Relaxed crystal structures

Ga4As3P (P-43m), relaxed in HSE06:
{"group": "P-43m", "cell": {"a": 5.626}, "sites": [["Ga", "4e", 0.2456, 0.2456, 0.2456], ["As", "3c", 0, 0.5, 0.5], ["P", "1a", 0, 0, 0]]}

BP (F-43m), relaxed in HSE06:
{"group": "F-43m", "cell": {"a": 4.525}, "sites": [["B", "4a", 0, 0, 0], ["P", "4c", 0.25, 0.25, 0.25]]}

BP (P63mc), relaxed in HSE06:
{"group": "P6_3mc", "cell": {"a": 3.191, "c": 10.493}, "sites": [["B", "2a", 0, 0, 0], ["B", "2b", "1/3", "2/3", 0.2486], ["P", "2a", 0, 0, 0.1863], ["P", "2b", "1/3", "2/3", 0.4373]]}

BP (P63mc), relaxed in HSE06:
{"group": "P6_3mc", "cell": {"a": 3.194, "c": 15.713}, "sites": [["B", "2a", 0, 0, 0], ["B", "2b", "1/3", "2/3", 0.1678], ["B", "2b", "1/3", "2/3", 0.8338], ["P", "2a", 0, 0, 0.126], ["P", "2b", "1/3", "2/3", 0.2923], ["P", "2b", "1/3", "2/3", 0.9584]]}

Be2PN3 (Cmc21), relaxed in HSE06:
{"group": "Cmc2_1", "cell": {"a": 8.408, "b": 4.86, "c": 4.55}, "sites": [["Be", "8b", 0.1713, 0.3386, 0], ["P", "4a", 0, 0.1763, 0.4842], ["N", "8b", 0.16, 0.3267, 0.3795], ["N", "4a", 0, 0.1488, 0.8556]]}

BP (R3m), relaxed in HSE06:
{"group": "R3m", "cell": {"a": 3.188, "c": 23.664}, "sites": [["B", "3a", 0, 0, 0], ["B", "3a", 0, 0, 0.223], ["B", "3a", 0, 0, 0.4449], ["P", "3a", 0, 0, 0.0836], ["P", "3a", 0, 0, 0.3056], ["P", "3a", 0, 0, 0.5284]]}

BeCP2 (I-42d), relaxed in HSE06:
{"group": "I-42d", "cell": {"a": 4.646, "c": 8.904}, "sites": [["Be", "4a", 0, 0, 0], ["C", "4b", 0, 0, 0.5], ["P", "8d", 0.2855, 0.25, 0.125]]}
